Relaxed structures: F-43m GaP(110) on Pbca ZnAs(010)

2 cells of GaP(110) on 1 of ZnAs(010), with [001] along [100]; the film is strained by +4.2% and −2.0% in the plane and −1.0% along its normal. The learned potential PET-MAD placed the film on the substrate, for up to three pairs of terminations. DFT then relaxed up to 6 Å on each side of the interface, with the rest of the substrate held and the rest of the film rigid, and the same atoms of each slab alone.

The interface (28 As, 20 Ga, 20 P and 28 Zn atoms), relaxed in r2SCAN+rVV10:
96
Lattice="5.6609 0 0 0 7.5307 0 0 0 56" pbc="T T F"
As 2.031 0.744 6.774
As 4.864 3.019 6.774
Zn 3.239 4.708 7.462
Zn 0.407 6.588 7.457
As 0.787 4.324 8.117
As 3.617 6.973 8.117
Zn 5.599 1.324 8.409
Zn 2.772 2.435 8.409
Zn 5.476 4.753 10.342
Zn 2.648 6.544 10.343
As 0.792 0.77 10.65
As 3.623 2.996 10.651
As 2.053 4.53 11.693
As 4.884 6.766 11.693
Zn 3.051 1.005 11.996
Zn 0.22 2.761 11.996
Zn 3.051 4.77 13.931
Zn 0.22 6.526 13.931
As 2.053 0.765 14.233
As 4.884 3.001 14.233
As 0.777 4.53 15.301
As 3.608 6.766 15.301
Zn 5.441 1.005 15.603
Zn 2.61 2.761 15.603
Zn 5.441 4.77 17.538
Zn 2.61 6.526 17.538
As 0.777 0.765 17.84
As 3.608 3.001 17.84
As 2.053 4.53 18.908
As 4.884 6.766 18.908
Zn 3.051 1.005 19.21
Zn 0.22 2.761 19.21
Zn 3.051 4.77 21.146
Zn 0.22 6.526 21.146
As 2.053 0.765 21.448
As 4.884 3.001 21.448
As 0.777 4.53 22.516
As 3.608 6.766 22.516
Zn 5.441 1.005 22.818
Zn 2.61 2.761 22.818
Zn 5.441 4.77 24.753
Zn 2.61 6.526 24.753
As 0.777 0.765 25.055
As 3.608 3.001 25.055
As 2.069 4.548 26.13
As 4.867 6.769 26.097
Zn 3.044 0.98 26.38
Zn 0.253 2.781 26.379
Zn 3.108 4.778 28.389
Zn 0.085 6.608 28.381
As 1.976 0.701 28.538
As 4.948 3.031 28.611
As 0.847 4.593 29.59
Zn 2.828 2.596 29.811
As 3.539 6.833 29.771
Zn 5.338 1.08 30.117
P 0.988 4.686 31.958
Ga 2.284 6.676 31.986
P 0.849 0.992 32.089
Ga 2.403 2.772 32.091
Ga 5.091 4.728 33.815
Ga 5.132 0.922 33.947
P 3.693 6.604 33.872
P 3.752 2.817 33.966
P 0.866 4.723 35.737
P 0.899 0.943 35.816
Ga 2.294 2.847 35.805
Ga 2.3 6.585 35.788
Ga 5.135 0.949 37.691
P 3.714 2.832 37.691
Ga 5.135 4.715 37.691
P 3.714 6.598 37.691
P 0.883 0.95 39.593
Ga 2.304 2.832 39.593
P 0.883 4.715 39.593
Ga 2.304 6.597 39.593
Ga 5.135 0.949 41.495
P 3.714 2.832 41.495
Ga 5.135 4.715 41.495
P 3.714 6.598 41.495
P 0.883 0.95 43.398
Ga 2.304 2.832 43.398
P 0.883 4.715 43.398
Ga 2.304 6.597 43.398
Ga 5.123 0.949 45.276
P 3.692 2.832 45.31
Ga 5.123 4.714 45.276
P 3.692 6.597 45.31
P 0.889 0.946 47.19
P 0.889 4.711 47.19
Ga 2.305 2.829 47.267
Ga 2.305 6.594 47.267
Ga 4.752 0.943 48.667
Ga 4.752 4.708 48.667
P 3.58 2.825 49.273
P 3.58 6.59 49.273

The strained slab of F-43m GaP(110) alone (20 Ga and 20 P atoms), relaxed in r2SCAN+rVV10:
40
Lattice="5.6609 0 0 0 7.5307 0 0 0 30.72" pbc="T T F"
P 0.754 0.955 6.63
P 0.754 4.721 6.63
Ga 1.925 2.839 7.237
Ga 1.925 6.604 7.237
Ga 5.139 0.961 8.639
Ga 5.14 4.725 8.64
P 3.722 2.843 8.715
P 3.723 6.608 8.716
P 0.866 0.964 10.596
Ga 2.296 2.846 10.63
P 0.867 4.729 10.597
Ga 2.296 6.611 10.63
Ga 5.139 0.963 12.508
P 3.718 2.846 12.508
Ga 5.139 4.729 12.508
P 3.718 6.612 12.508
P 0.888 0.964 14.41
Ga 2.309 2.846 14.41
P 0.888 4.729 14.41
Ga 2.309 6.611 14.41
Ga 5.139 0.963 16.312
P 3.718 2.846 16.312
Ga 5.139 4.729 16.312
P 3.718 6.612 16.312
P 0.888 0.964 18.215
Ga 2.309 2.846 18.215
P 0.888 4.729 18.215
Ga 2.309 6.611 18.215
Ga 5.128 0.963 20.093
P 3.696 2.846 20.127
Ga 5.128 4.728 20.093
P 3.696 6.611 20.127
P 0.894 0.96 22.007
P 0.894 4.725 22.007
Ga 2.31 2.843 22.084
Ga 2.31 6.608 22.084
Ga 4.756 0.957 23.484
Ga 4.756 4.722 23.484
P 3.585 2.839 24.09
P 3.585 6.604 24.09
